Relaxed surfaces of SiGa2S2 (P-3m1)

Miller indices refer to the conventional cell with roughly a = 3.6 Å, c = 37.1 Å. A slab's termination, or an adsorbate's site, needn't be the most stable one. Unless it was free, the lattice is the bulk crystal's, which may come from another functional.

A (0001) slab (8 Ga, 8 S and 4 Si atoms), relaxed in r2SCAN+D4 with the first 12 atoms held:
20
Lattice="3.6589 0 0 -1.8294 3.1687 0 0 0 47.7992" pbc="T T F"
S 1.829 1.056 14.626
Ga 0 2.112 15.655
Ga 0 2.112 18.086
S 0 0 19.115
S 0 2.112 22.287
Ga 1.829 1.056 23.31
Si 1.829 1.056 25.696
Si 0 0 26.556
Si 0 0 28.899
Si 0 2.112 29.759
Ga 0 2.112 32.145
S 1.829 1.056 33.168
S 1.829 1.056 6.965
Ga 0 0 7.999
Ga 0 0 10.431
S 0 2.112 11.459
S 0 0 36.335
Ga 1.829 1.056 37.363
Ga 1.829 1.056 39.796
S 0 2.112 40.83

A (0 1 -1 16) slab (48 Ga, 48 S and 24 Si atoms), relaxed in r2SCAN+D4 with the first 60 atoms held:
120
Lattice="3.6589 0 0 0 62.7793 0 0 0 29.5797" pbc="T T F"
S 1.829 17.874 12.506
S 1.829 12.591 12.576
S 1.829 43.964 12.6
S 1.829 38.684 12.666
Si 1.829 7.169 12.838
Ga 0 11.135 12.779
Ga 0 24.18 12.827
Si 1.829 1.868 12.933
Si 0 5.809 12.91
Ga 1.829 20.187 12.921
Ga 0 37.224 12.874
Ga 0 50.269 12.921
Si 0 0.508 13.004
Ga 1.829 33.232 12.968
Ga 1.829 46.276 13.015
Ga 1.829 59.321 13.063
S 0 26.492 13.242
S 0 31.772 13.176
S 0 52.582 13.336
S 0 57.865 13.266
S 0 15.15 14.445
S 0 20.433 14.375
S 0 41.243 14.534
S 0 46.523 14.469
Ga 1.829 13.694 14.648
Si 0 9.728 14.707
Ga 1.829 26.739 14.696
Ga 1.829 39.783 14.743
Si 0 4.427 14.801
Si 1.829 8.368 14.778
Ga 0 22.746 14.79
Ga 0 35.791 14.837
Ga 1.829 52.828 14.79
Si 1.829 3.067 14.873
Ga 0 48.835 14.884
Ga 0 61.88 14.932
S 1.829 34.331 15.045
S 1.829 29.051 15.111
S 1.829 60.424 15.135
S 1.829 55.141 15.205
S 1.829 22.992 16.244
S 1.829 17.709 16.314
S 1.829 49.081 16.338
S 1.829 43.802 16.403
Ga 0 16.253 16.517
Si 0 10.926 16.647
Si 1.829 12.287 16.575
Ga 0 29.297 16.565
Ga 0 42.342 16.611
Si 0 5.626 16.742
Si 1.829 6.986 16.67
Ga 1.829 25.305 16.659
Ga 1.829 38.349 16.706
Ga 0 55.387 16.659
Ga 1.829 1.659 16.8
Ga 1.829 51.394 16.753
S 0 36.89 16.914
S 0 0.203 17.003
S 0 31.61 16.979
S 0 57.7 17.073
S 0 4.912 7.067
S 1.829 18.723 7.614
Ga 1.829 3.573 7.657
S 1.829 44.828 7.692
Si 0 0.329 8.576
Ga 0 19.191 8.789
S 1.829 7.508 8.862
Ga 0 45.283 8.867
S 1.829 33.592 8.994
Si 1.829 1.679 9.062
Ga 0 6.078 9.157
S 0 21.457 9.522
Ga 0 32.232 9.615
S 0 47.544 9.619
S 0 10.044 10.707
Si 0 62.189 10.722
S 0 36.195 10.775
Si 1.829 3.13 10.916
Ga 1.829 8.606 10.935
Si 0 4.53 10.981
Ga 0 18.144 11.043
Ga 1.829 21.645 10.951
Ga 1.829 47.735 11.046
Ga 1.829 34.757 11.066
Ga 0 44.226 11.122
S 1.829 29.096 11.194
Ga 0 30.352 11.235
S 1.829 23.952 11.383
S 1.829 50.039 11.477
Si 1.829 61.098 11.489
Si 0 14.476 18.091
S 0 25.534 18.103
S 0 51.622 18.196
Ga 1.829 45.222 18.345
S 0 46.478 18.386
Ga 0 27.839 18.534
Ga 1.829 31.347 18.457
Ga 0 40.817 18.514
Ga 1.829 57.43 18.537
Ga 0 4.188 18.645
Si 1.829 8.264 18.599
Ga 0 53.928 18.629
Si 0 9.664 18.664
S 1.829 39.379 18.804
S 1.829 2.75 18.872
Si 1.829 13.385 18.858
S 1.829 28.029 19.961
Ga 1.829 43.342 19.964
S 1.829 54.117 20.058
Ga 1.829 6.717 20.422
Si 0 11.115 20.518
S 0 41.982 20.586
S 0 5.286 20.717
Ga 1.829 30.291 20.713
Ga 1.829 56.383 20.791
Si 1.829 12.466 21.003
Ga 0 9.222 21.923
S 0 30.746 21.888
S 0 56.85 21.966
S 1.829 7.883 22.513

A (01-19) slab (40 Ga, 40 S and 20 Si atoms), relaxed in r2SCAN+D4 with the first 40 atoms held:
100
Lattice="3.6589 0 0 -1.8294 46.7351 0 0 0 28.5323" pbc="T T F"
S 0 26.377 11.991
S 1.829 7.157 12.129
Si 1.829 34.813 12.159
Ga 0 15.63 12.269
Ga 0 22.347 12.428
Ga 0 43.146 12.407
S 1.829 17.09 12.478
Si 0 36.14 12.471
Ga 1.829 3.127 12.567
S 1.829 44.6 12.62
S 0 31.468 13.402
S 1.829 12.244 13.544
Ga 1.829 26.206 13.455
Ga 0 6.987 13.594
Ga 1.829 32.923 13.615
Si 1.829 39.929 13.551
Ga 0 13.704 13.753
S 1.829 22.176 13.893
Si 0 41.255 13.863
S 0 2.956 14.031
S 1.829 28.31 14.501
S 0 9.091 14.639
Si 0 36.747 14.669
Ga 1.829 17.563 14.78
Ga 1.829 24.28 14.939
Ga 1.829 45.079 14.917
S 0 19.023 14.988
Si 1.829 38.073 14.981
Ga 0 5.061 15.077
S 0 46.534 15.13
S 1.829 33.402 15.912
Ga 0 28.14 15.966
Ga 1.829 8.92 16.104
S 0 14.177 16.054
Ga 0 34.856 16.125
Si 0 41.863 16.062
Ga 1.829 15.637 16.263
S 0 24.11 16.403
Si 1.829 43.189 16.374
S 1.829 4.89 16.542
S 0 22.417 6.918
S 1.829 3.21 7.053
S 1.829 40.603 7.688
Si 1.829 35.764 7.933
Ga 0 39.149 7.872
Ga 1.829 22.53 8.174
Ga 0 3.329 8.31
Si 0 36.949 8.73
S 1.829 24.501 9.515
S 0 5.298 9.65
Si 1.829 34.258 9.732
S 0 15.161 9.955
Ga 1.829 20.889 10.047
Ga 1.829 41.208 10.001
Si 0 32.953 10.142
S 0 42.665 10.113
Ga 0 1.687 10.18
Ga 1.829 13.675 10.214
S 1.829 29.534 10.724
S 0 10.248 10.874
Ga 0 24.291 10.935
Si 0 37.906 10.887
Ga 1.829 5.072 11.07
Ga 0 30.737 11.128
Ga 1.829 11.432 11.301
Si 1.829 39.234 11.341
S 0 20.215 11.385
S 1.829 0.996 11.508
S 1.829 11.052 17.148
S 0 30.251 17.051
Si 1.829 38.768 17.191
Ga 0 19.432 17.286
Ga 1.829 0.522 17.404
S 1.829 20.835 17.547
Ga 0 26.202 17.464
Ga 1.829 6.978 17.6
Si 0 40.096 17.646
S 0 1.721 17.816
Ga 1.829 29.582 18.393
S 0 35.337 18.419
Si 0 45.04 18.39
Ga 0 10.377 18.484
Ga 1.829 36.794 18.532
S 1.829 15.971 18.574
Ga 0 17.434 18.678
Si 1.829 43.737 18.804
S 1.829 25.991 18.879
S 0 6.761 19.019
Ga 1.829 21.737 19.796
Si 0 41.048 19.805
S 0 22.947 20.122
Ga 1.829 27.934 20.258
Ga 0 8.737 20.355
Si 1.829 42.232 20.604
Ga 0 38.847 20.661
Ga 1.829 19.485 20.811
S 1.829 37.393 20.846
S 0 18.009 20.99
S 0 28.016 21.515
S 1.829 8.849 21.612
